Relaxed crystal structures

Ir3O7 (Immm), relaxed in r2SCAN:
{"group": "Immm", "cell": {"a": 3.133, "b": 6.364, "c": 23.968}, "sites": [["Ir", "2a", 0, 0, 0], ["Ir", "2c", 0.5, 0.5, 0], ["Ir", "4j", 0.5, 0, 0.1364], ["Ir", "4j", 0.5, 0, 0.3669], ["O", "4g", 0, 0.3071, 0], ["O", "4j", 0.5, 0, 0.0511], ["O", "4i", 0, 0, 0.4187], ["O", "8l", 0, 0.1919, 0.131], ["O", "4i", 0, 0, 0.3187], ["O", "4j", 0.5, 0, 0.2098]]}
